Relaxed structures from a DFT study of a free-standing (112) film of 8 cation layers cut from anatase (I41/amd) TiO2; bare

They can include metastable forms, forms that only their symmetry keeps from distorting, and reference structures, such as a clean host or a free molecule. Many lattices were held, and may come from another functional. Learned potentials proposed many of the starting structures, and made any amorphous part.

A film (32 O and 16 Ti atoms), relaxed in r2SCAN+rVV10:
48
Lattice="5.3382 0 0 0 5.4615 0 0 0 32.1" pbc="T T F"
O 1.415 0.182 6.988
O 2.579 2.912 6.991
Ti 1.531 1.699 7.965
Ti 2.458 4.429 7.965
O 2.694 0.858 8.996
O 1.291 3.59 8.992
O 5.309 1.511 9.2
O 4.015 4.242 9.202
Ti 4.082 0.444 10.246
Ti 5.244 3.175 10.247
O 3.984 2.177 11.216
O 0.005 4.908 11.215
O 2.687 0.102 11.607
O 1.301 2.833 11.605
Ti 2.618 1.815 12.568
Ti 1.37 4.546 12.567
O 1.324 0.821 13.539
O 2.663 3.552 13.539
O 3.993 1.514 13.917
O 5.333 4.245 13.917
Ti 5.305 0.504 14.888
Ti 4.021 3.235 14.888
O 5.336 2.235 15.856
O 3.989 4.966 15.856
O 1.321 0.193 16.244
O 2.667 2.924 16.244
Ti 1.352 1.925 17.212
Ti 2.636 4.655 17.212
O 2.665 0.914 18.184
O 1.323 3.645 18.184
O 5.332 1.607 18.561
O 3.994 4.337 18.561
Ti 4.039 0.612 19.532
Ti 5.287 3.343 19.533
O 3.97 2.325 20.495
O 0.019 5.056 20.494
O 2.674 0.251 20.885
O 1.315 2.981 20.885
Ti 2.575 1.984 21.854
Ti 1.414 4.714 21.854
O 1.347 0.916 22.899
O 2.64 3.647 22.901
O 3.962 1.57 23.107
O 0.024 4.301 23.104
Ti 5.128 0.73 24.136
Ti 4.2 3.46 24.135
O 5.248 2.248 25.109
O 4.085 4.977 25.112
